Relaxed structures: I41/amd Sn(100) on Fm-3m ThGe(100)

6 cells of Sn(100) on 6 of ThGe(100), with [001] along [01-3]; the film is strained by +2.5% and −3.2% in the plane and +0.8% along its normal. The learned potential PET-MAD placed the film on the substrate, for up to three pairs of terminations. DFT then relaxed up to 6 Å on each side of the interface, with the rest of the substrate held and the rest of the film rigid, and the same atoms of each slab alone.

The interface (Ge24Sn48Th24), relaxed in r2SCAN+rVV10:
96
Lattice="4.2951 8.5902 0 -8.5902 8.5902 0 0 0 34.56" pbc="T T F"
Ge -4.288 4.295 6.896
Ge 0.007 4.295 6.896
Ge -8.583 8.59 6.896
Ge -4.288 8.59 6.896
Ge 0.007 8.59 6.896
Ge -4.288 12.885 6.896
Th -2.142 2.148 7.064
Th -6.438 6.444 7.064
Th -2.142 6.444 7.064
Th 2.153 6.444 7.064
Th -6.438 10.739 7.064
Th -2.142 10.739 7.064
Th 0.002 0.004 10.014
Ge -2.149 2.153 9.996
Th -4.293 4.299 10.014
Th 0.002 4.299 10.014
Ge -6.445 6.448 9.996
Ge -2.149 6.448 9.996
Ge 2.146 6.448 9.996
Th -4.293 8.595 10.014
Th 0.002 8.595 10.014
Ge -6.445 10.743 9.996
Ge -2.15 10.743 9.996
Th -4.293 12.89 10.014
Ge 0.004 0.011 13.046
Th -2.14 2.143 13.026
Ge -4.288 4.301 12.973
Ge 0.004 4.301 13.006
Th -6.431 6.459 13.014
Th -2.145 6.455 13.025
Th 2.154 6.462 13.037
Ge -4.289 8.599 13.033
Th -6.437 10.74 13.025
Th -2.145 10.736 13.022
Ge -4.29 12.896 12.994
Ge 0.005 8.598 13.09
Th 0.008 12.866 15.949
Th -0.013 4.311 16.018
Ge -2.139 6.455 15.977
Ge 2.155 6.453 16.003
Ge -2.117 10.736 15.977
Ge 2.136 10.724 15.987
Ge -6.424 10.797 16.001
Th -4.291 12.892 15.983
Ge -2.158 14.989 15.975
Th -8.508 8.606 16.115
Th -4.341 8.59 16.087
Th 0.001 8.569 16.192
Sn -2.487 3.26 18.555
Sn 1.949 5.231 18.587
Sn -1.859 11.85 18.596
Sn -4.544 6.055 18.677
Sn -1.171 6.054 18.668
Sn -4.792 11.156 18.712
Sn -3.589 14.658 18.688
Sn 0.338 2.35 18.772
Sn 2.746 8.311 18.848
Sn -6.338 8.605 18.785
Sn -2.768 8.626 18.869
Sn 0.072 9.291 19.435
Sn 0.568 3.114 21.642
Sn -1.572 5.265 21.642
Sn 2.014 5.896 21.612
Sn -4.497 5.986 21.631
Sn 1.331 11.124 21.628
Sn -6.51 8.319 21.687
Sn -3.051 8.948 21.729
Sn 3.396 8.874 21.669
Sn -5.055 11.228 21.665
Sn -1.611 11.756 21.679
Sn -3.62 14.05 21.66
Sn -0.186 7.904 21.896
Sn 0.309 2.555 24.614
Sn -2.702 3.098 24.617
Sn -4.702 5.419 24.614
Sn 1.74 5.419 24.614
Sn -1.27 5.962 24.617
Sn -3.271 8.282 24.614
Sn 3.172 8.282 24.614
Sn -6.281 8.825 24.617
Sn 0.161 8.825 24.617
Sn -1.839 11.146 24.614
Sn -4.849 11.689 24.617
Sn -3.418 14.552 24.617
Sn 0.476 3.037 27.56
Sn -1.45 5.484 27.562
Sn -4.535 5.9 27.56
Sn 1.908 5.9 27.56
Sn -6.461 8.347 27.562
Sn -0.018 8.347 27.562
Sn -3.103 8.764 27.56
Sn 3.34 8.764 27.56
Sn -5.029 11.21 27.562
Sn 1.414 11.21 27.562
Sn -1.671 11.627 27.56
Sn -3.597 14.074 27.562

The strained slab of I41/amd Sn(100) alone (Sn48), relaxed in r2SCAN+rVV10:
48
Lattice="4.2951 8.5902 0 -8.5902 8.5902 0 0 0 22.4" pbc="T T F"
Sn 0.488 3.028 6.82
Sn -1.399 5.588 6.822
Sn -4.523 5.893 6.821
Sn 1.919 5.892 6.821
Sn -6.41 8.452 6.821
Sn 0.033 8.452 6.822
Sn -3.091 8.757 6.821
Sn 3.351 8.755 6.821
Sn -4.978 11.315 6.822
Sn 1.465 11.316 6.822
Sn -1.659 11.62 6.822
Sn -3.547 14.178 6.821
Sn 0.41 2.763 9.719
Sn -2.762 2.979 9.721
Sn -4.601 5.627 9.719
Sn 1.841 5.627 9.72
Sn -1.33 5.843 9.721
Sn -3.169 8.49 9.719
Sn 3.273 8.49 9.719
Sn -6.341 8.706 9.721
Sn 0.101 8.706 9.721
Sn -1.737 11.354 9.72
Sn -4.909 11.569 9.721
Sn -3.478 14.433 9.721
Sn 0.335 2.599 12.675
Sn -2.676 3.142 12.678
Sn -4.676 5.463 12.675
Sn 1.766 5.463 12.675
Sn -1.244 6.006 12.678
Sn -3.244 8.326 12.675
Sn 3.198 8.326 12.675
Sn -6.255 8.869 12.678
Sn 0.188 8.869 12.678
Sn -1.813 11.19 12.675
Sn -4.823 11.732 12.678
Sn -3.391 14.596 12.678
Sn 0.502 3.081 15.621
Sn -1.423 5.527 15.623
Sn -4.509 5.944 15.621
Sn 1.934 5.944 15.621
Sn -6.434 8.391 15.623
Sn 0.008 8.391 15.623
Sn -3.077 8.808 15.621
Sn 3.366 8.808 15.621
Sn -5.003 11.254 15.623
Sn 1.44 11.254 15.623
Sn -1.645 11.671 15.621
Sn -3.571 14.118 15.623
